Relaxed structures from a DFT study of these cases:
- atomic N on the Ir(111) surface; 1.7 N atoms/nm²
- subsurface interstitial N under the Ir(111) surface; 1.7 N atoms/nm²
- inward diffusion of N at the Ir(111) surface; 1.7 N atoms/nm²
- outward diffusion of N at the Ir(111) surface; 1.7 N atoms/nm²
- the transition state for diffusion of N into the Ir(111) surface; 1.7 N atoms/nm²

They can include metastable forms, forms that only their symmetry keeps from distorting, and reference structures, such as a clean host or a free molecule. Many lattices were held, and may come from another functional. Learned potentials proposed many of the starting structures, and made any amorphous part.

A slab (54 Ir and 1 N atoms), relaxed in rev-vdW-DF2 with the first 18 atoms held:
55
Lattice="8.1915 0 0 -4.0958 7.0941 0 0 0 24.6" pbc="T T F"
Ir 1.365 0.788 5.5
Ir 4.096 0.788 5.5
Ir 6.826 0.788 5.5
Ir 0 3.153 5.5
Ir 2.731 3.153 5.5
Ir 5.461 3.153 5.5
Ir -1.365 5.518 5.5
Ir 1.365 5.518 5.5
Ir 4.096 5.518 5.5
Ir 0 0 7.73
Ir 2.731 0 7.73
Ir 5.461 0 7.73
Ir -1.365 2.365 7.73
Ir 1.365 2.365 7.73
Ir 4.096 2.365 7.73
Ir -2.73 4.729 7.73
Ir 0 4.729 7.73
Ir 2.73 4.729 7.73
Ir 0.001 1.576 9.936
Ir 2.73 1.576 9.936
Ir 5.461 1.579 9.934
Ir -1.368 3.94 9.934
Ir 1.365 3.937 9.943
Ir 4.099 3.939 9.934
Ir -2.73 6.307 9.936
Ir -0.002 6.307 9.944
Ir 2.734 6.308 9.943
Ir 1.367 5.517 12.139
Ir 1.365 0.788 12.165
Ir 4.097 0.787 12.175
Ir 6.826 0.787 12.175
Ir 0.001 3.154 12.175
Ir 2.73 3.153 12.175
Ir 5.461 3.153 12.17
Ir -1.363 5.518 12.175
Ir 4.096 5.517 12.175
Ir 5.462 0.005 14.38
Ir 1.365 2.373 14.386
Ir 4.102 2.368 14.383
Ir 6.82 2.368 14.383
Ir -0.004 4.727 14.381
Ir 2.736 4.726 14.38
Ir 5.462 4.722 14.383
Ir -1.357 7.09 14.386
Ir 4.089 7.089 14.386
Ir 0.042 1.552 16.559
Ir 2.689 1.553 16.559
Ir 1.365 3.95 16.552
Ir 0.008 6.302 16.552
Ir 2.723 6.301 16.552
Ir -2.73 6.354 16.559
Ir 5.461 1.533 16.673
Ir -1.327 3.963 16.673
Ir 4.058 3.963 16.673
N 5.462 3.153 17.8

A slab (54 Ir and 1 N atoms), relaxed in rev-vdW-DF2 with the first 18 atoms held:
55
Lattice="8.1915 0 0 -4.0958 7.0941 0 0 0 24.6" pbc="T T F"
Ir 1.365 0.788 5.5
Ir 4.096 0.788 5.5
Ir 6.826 0.788 5.5
Ir 0 3.153 5.5
Ir 2.731 3.153 5.5
Ir 5.461 3.153 5.5
Ir -1.365 5.518 5.5
Ir 1.365 5.518 5.5
Ir 4.096 5.518 5.5
Ir 0 0 7.73
Ir 2.731 0 7.73
Ir 5.461 0 7.73
Ir -1.365 2.365 7.73
Ir 1.365 2.365 7.73
Ir 4.096 2.365 7.73
Ir -2.73 4.729 7.73
Ir 0 4.729 7.73
Ir 2.73 4.729 7.73
Ir 0 1.579 9.93
Ir 2.737 1.58 9.941
Ir 5.455 1.58 9.941
Ir -1.363 3.942 9.939
Ir 1.364 3.942 9.939
Ir 4.096 3.934 9.941
Ir -2.728 6.304 9.93
Ir 0 6.304 9.939
Ir 2.728 6.304 9.93
Ir 1.381 0.797 12.141
Ir 6.811 0.797 12.141
Ir 4.096 5.5 12.141
Ir 4.096 0.782 12.189
Ir 0.001 3.149 12.18
Ir 2.726 3.156 12.19
Ir 5.466 3.156 12.19
Ir -1.368 5.519 12.18
Ir 1.369 5.52 12.18
Ir 0 0 14.231
Ir 2.716 0.001 14.403
Ir 5.477 0.001 14.403
Ir -1.358 2.351 14.403
Ir 1.359 2.35 14.403
Ir 4.097 2.365 14.403
Ir -2.739 4.743 14.403
Ir 0.001 4.729 14.397
Ir 2.74 4.742 14.403
N 0 0.001 16.184
Ir 2.75 1.587 16.592
Ir 5.442 1.588 16.592
Ir -1.372 3.937 16.585
Ir 1.372 3.937 16.585
Ir 4.096 3.919 16.592
Ir 0 6.315 16.585
Ir 0 1.802 16.867
Ir -2.536 6.193 16.865
Ir 2.536 6.193 16.866

A slab (54 Ir and 1 N atoms), relaxed in rev-vdW-DF2 with the first 18 atoms held:
55
Lattice="8.1915 0 0 -4.0958 7.0941 0 0 0 24.6" pbc="T T F"
Ir 1.365 0.788 5.5
Ir 4.096 0.788 5.5
Ir 6.826 0.788 5.5
Ir 0 3.153 5.5
Ir 2.731 3.153 5.5
Ir 5.461 3.153 5.5
Ir -1.365 5.518 5.5
Ir 1.365 5.518 5.5
Ir 4.096 5.518 5.5
Ir 0 0 7.73
Ir 2.731 0 7.73
Ir 5.461 0 7.73
Ir -1.365 2.365 7.73
Ir 1.365 2.365 7.73
Ir 4.096 2.365 7.73
Ir -2.73 4.729 7.73
Ir 0 4.729 7.73
Ir 2.73 4.729 7.73
Ir 0 1.576 9.943
Ir 2.73 1.577 9.948
Ir 5.461 1.577 9.943
Ir -1.365 3.942 9.9
Ir 1.365 3.941 9.943
Ir 4.095 3.941 9.942
Ir -2.73 6.306 9.943
Ir 0 6.307 9.943
Ir 2.73 6.306 9.938
Ir -0.014 3.161 12.15
Ir 5.474 3.162 12.15
Ir 1.36 0.785 12.173
Ir 4.101 0.786 12.173
Ir 6.826 0.785 12.182
Ir 2.73 3.159 12.173
Ir -1.366 5.502 12.15
Ir 1.368 5.52 12.182
Ir 4.092 5.52 12.182
Ir -1.366 2.366 14.397
Ir 1.268 2.421 14.389
Ir 4.192 2.421 14.389
Ir -2.731 4.73 14.397
Ir -0.002 4.729 14.397
Ir 2.729 4.736 14.424
Ir -1.366 6.982 14.39
Ir 1.369 7.092 14.425
Ir 4.089 7.092 14.425
N 2.73 1.577 15.361
Ir -0.025 1.566 16.641
Ir 5.483 1.567 16.641
Ir -1.366 3.942 16.582
Ir 1.361 3.966 16.641
Ir 4.097 3.966 16.641
Ir -2.752 6.291 16.641
Ir 0.019 6.291 16.641
Ir 2.73 6.306 16.61
Ir 2.73 1.577 17.222

A slab (54 Ir and 1 N atoms), relaxed in rev-vdW-DF2 with the first 18 atoms held:
55
Lattice="8.1915 0 0 -4.0958 7.0941 0 0 0 24.6" pbc="T T F"
Ir 1.365 0.788 5.5
Ir 4.096 0.788 5.5
Ir 6.826 0.788 5.5
Ir 0 3.153 5.5
Ir 2.731 3.153 5.5
Ir 5.461 3.153 5.5
Ir -1.365 5.518 5.5
Ir 1.365 5.518 5.5
Ir 4.096 5.518 5.5
Ir 0 0 7.73
Ir 2.731 0 7.73
Ir 5.461 0 7.73
Ir -1.365 2.365 7.73
Ir 1.365 2.365 7.73
Ir 4.096 2.365 7.73
Ir -2.73 4.729 7.73
Ir 0 4.729 7.73
Ir 2.73 4.729 7.73
Ir 2.731 1.565 9.919
Ir 1.361 3.939 9.934
Ir 4.1 3.939 9.934
Ir -2.72 6.312 9.919
Ir -0.01 6.312 9.919
Ir 2.731 6.311 9.934
Ir -0.002 1.578 9.95
Ir 5.463 1.578 9.95
Ir -1.365 3.938 9.95
Ir 2.731 2.985 12.131
Ir 1.221 5.601 12.131
Ir 4.241 5.601 12.131
Ir 1.354 0.795 12.224
Ir 4.107 0.795 12.224
Ir 6.826 0.793 12.205
Ir -0.004 3.15 12.205
Ir 5.465 3.15 12.205
Ir -1.365 5.504 12.224
N 2.731 4.729 12.935
Ir 6.825 2.364 14.436
Ir 2.73 -0.001 14.473
Ir 1.368 2.371 14.459
Ir 4.092 2.371 14.46
Ir 0.007 4.729 14.459
Ir 5.454 4.729 14.46
Ir 1.368 7.088 14.459
Ir 4.093 7.088 14.459
Ir 2.73 4.73 14.851
Ir 2.731 1.593 16.648
Ir -2.744 6.298 16.648
Ir 0.014 6.297 16.648
Ir -0.009 1.582 16.656
Ir 5.471 1.581 16.656
Ir -1.365 3.93 16.657
Ir 1.273 3.888 16.765
Ir 4.189 3.888 16.765
Ir 2.731 6.412 16.765

A slab (54 Ir and 1 N atoms), relaxed in rev-vdW-DF2 with the first 18 atoms held:
55
Lattice="8.1915 0 0 -4.0958 7.0941 0 0 0 24.6" pbc="T T F"
Ir 1.365 0.788 5.5
Ir 4.096 0.788 5.5
Ir 6.826 0.788 5.5
Ir 0 3.153 5.5
Ir 2.731 3.153 5.5
Ir 5.461 3.153 5.5
Ir -1.365 5.518 5.5
Ir 1.365 5.518 5.5
Ir 4.096 5.518 5.5
Ir 0 0 7.73
Ir 2.731 0 7.73
Ir 5.461 0 7.73
Ir -1.365 2.365 7.73
Ir 1.365 2.365 7.73
Ir 4.096 2.365 7.73
Ir -2.73 4.729 7.73
Ir 0 4.729 7.73
Ir 2.73 4.729 7.73
Ir 0 1.579 9.94
Ir 2.732 1.577 9.937
Ir 5.46 1.577 9.937
Ir -1.364 3.942 9.934
Ir 1.364 3.942 9.934
Ir 4.096 3.94 9.937
Ir -2.729 6.305 9.94
Ir 0 6.304 9.934
Ir 2.729 6.305 9.94
Ir 1.369 0.79 12.175
Ir 4.096 0.789 12.171
Ir 6.823 0.79 12.175
Ir 0 3.147 12.167
Ir 2.731 3.152 12.17
Ir 5.461 3.152 12.17
Ir -1.37 5.521 12.167
Ir 1.371 5.521 12.167
Ir 4.096 5.514 12.174
Ir 0.001 4.729 14.343
Ir 0.001 0 14.36
Ir -1.357 2.379 14.398
Ir 1.358 2.379 14.398
Ir 4.096 2.364 14.376
Ir -2.713 4.729 14.398
Ir 2.714 4.729 14.398
Ir -1.356 7.079 14.398
Ir 1.357 7.079 14.398
Ir 0 1.529 16.558
Ir 2.736 1.579 16.571
Ir 5.457 1.579 16.571
Ir -1.426 3.905 16.634
Ir 1.428 3.905 16.635
Ir 4.096 3.936 16.571
Ir -2.772 6.33 16.558
Ir 2.772 6.329 16.558
Ir 0.001 6.376 16.635
N 0.001 4.728 17.7

A slab (54 Ir and 1 N atoms), relaxed in rev-vdW-DF2 with the first 18 atoms held:
55
Lattice="8.1915 0 0 -4.0958 7.0941 0 0 0 24.6" pbc="T T F"
Ir 1.365 0.788 5.5
Ir 4.096 0.788 5.5
Ir 6.826 0.788 5.5
Ir 0 3.153 5.5
Ir 2.731 3.153 5.5
Ir 5.461 3.153 5.5
Ir -1.365 5.518 5.5
Ir 1.365 5.518 5.5
Ir 4.096 5.518 5.5
Ir 0 0 7.73
Ir 2.731 0 7.73
Ir 5.461 0 7.73
Ir -1.365 2.365 7.73
Ir 1.365 2.365 7.73
Ir 4.096 2.365 7.73
Ir -2.73 4.729 7.73
Ir 0 4.729 7.73
Ir 2.73 4.729 7.73
Ir 2.731 1.576 9.948
Ir 5.461 1.577 9.949
Ir 4.096 3.9 9.916
Ir -2.695 6.326 9.916
Ir 0 6.306 9.949
Ir 2.695 6.327 9.917
Ir 0.001 1.578 9.957
Ir -1.363 3.94 9.957
Ir 1.365 3.941 9.956
Ir 4.097 5.517 11.915
Ir 1.368 0.789 12.207
Ir 4.098 0.788 12.22
Ir 6.827 0.79 12.207
Ir 0.002 3.152 12.202
Ir 2.731 3.15 12.207
Ir 5.465 3.151 12.208
Ir -1.361 5.517 12.208
Ir 1.364 5.516 12.207
N 4.098 5.517 13.806
Ir 2.738 0.003 14.458
Ir 5.458 0.003 14.456
Ir -1.363 2.365 14.451
Ir 1.369 2.362 14.451
Ir 4.098 2.359 14.457
Ir 0.003 4.73 14.45
Ir 0.001 0.173 14.577
Ir -2.577 4.643 14.577
Ir 2.583 4.642 14.577
Ir 0.001 1.611 16.735
Ir 2.736 1.576 16.655
Ir 5.463 1.578 16.653
Ir -1.336 3.931 16.738
Ir 1.336 3.923 16.735
Ir 4.097 3.935 16.685
Ir -2.724 6.309 16.685
Ir 0.005 6.309 16.654
Ir 2.727 6.306 16.685

A slab (54 Ir and 1 N atoms), relaxed in rev-vdW-DF2 with the first 18 atoms held:
55
Lattice="8.1915 0 0 -4.0958 7.0941 0 0 0 24.6" pbc="T T F"
Ir 1.365 0.788 5.5
Ir 4.096 0.788 5.5
Ir 6.826 0.788 5.5
Ir 0 3.153 5.5
Ir 2.731 3.153 5.5
Ir 5.461 3.153 5.5
Ir -1.365 5.518 5.5
Ir 1.365 5.518 5.5
Ir 4.096 5.518 5.5
Ir 0 0 7.73
Ir 2.731 0 7.73
Ir 5.461 0 7.73
Ir -1.365 2.365 7.73
Ir 1.365 2.365 7.73
Ir 4.096 2.365 7.73
Ir -2.73 4.729 7.73
Ir 0 4.729 7.73
Ir 2.73 4.729 7.73
Ir -0.002 1.578 9.937
Ir 2.734 1.575 9.95
Ir 5.466 1.575 9.932
Ir -1.367 3.942 9.934
Ir 1.363 3.943 9.937
Ir 4.096 3.942 9.937
Ir -2.731 6.305 9.937
Ir 0.004 6.302 9.933
Ir 2.73 6.306 9.937
Ir 1.362 0.79 12.167
Ir 4.095 0.789 12.167
Ir 6.832 0.787 12.178
Ir 5.458 3.146 12.166
Ir -0.004 3.155 12.171
Ir 2.728 3.156 12.168
Ir -1.36 5.525 12.166
Ir 1.371 5.513 12.178
Ir 4.104 5.513 12.161
Ir -2.695 4.711 14.342
Ir 2.742 0.018 14.372
Ir 5.454 0.005 14.371
Ir 4.086 2.346 14.373
Ir 1.359 2.37 14.376
Ir 6.813 2.36 14.4
Ir -0.001 4.744 14.4
Ir 2.727 4.748 14.408
Ir 4.081 7.093 14.403
N 3.627 5.784 16.117
Ir -0.031 1.628 16.605
Ir 2.682 1.603 16.56
Ir 5.458 1.631 16.585
Ir -1.377 3.948 16.577
Ir 1.304 3.941 16.606
Ir 4.071 3.852 16.609
Ir -0.049 6.282 16.585
Ir -2.669 6.37 16.605
Ir 2.387 6.505 17.311
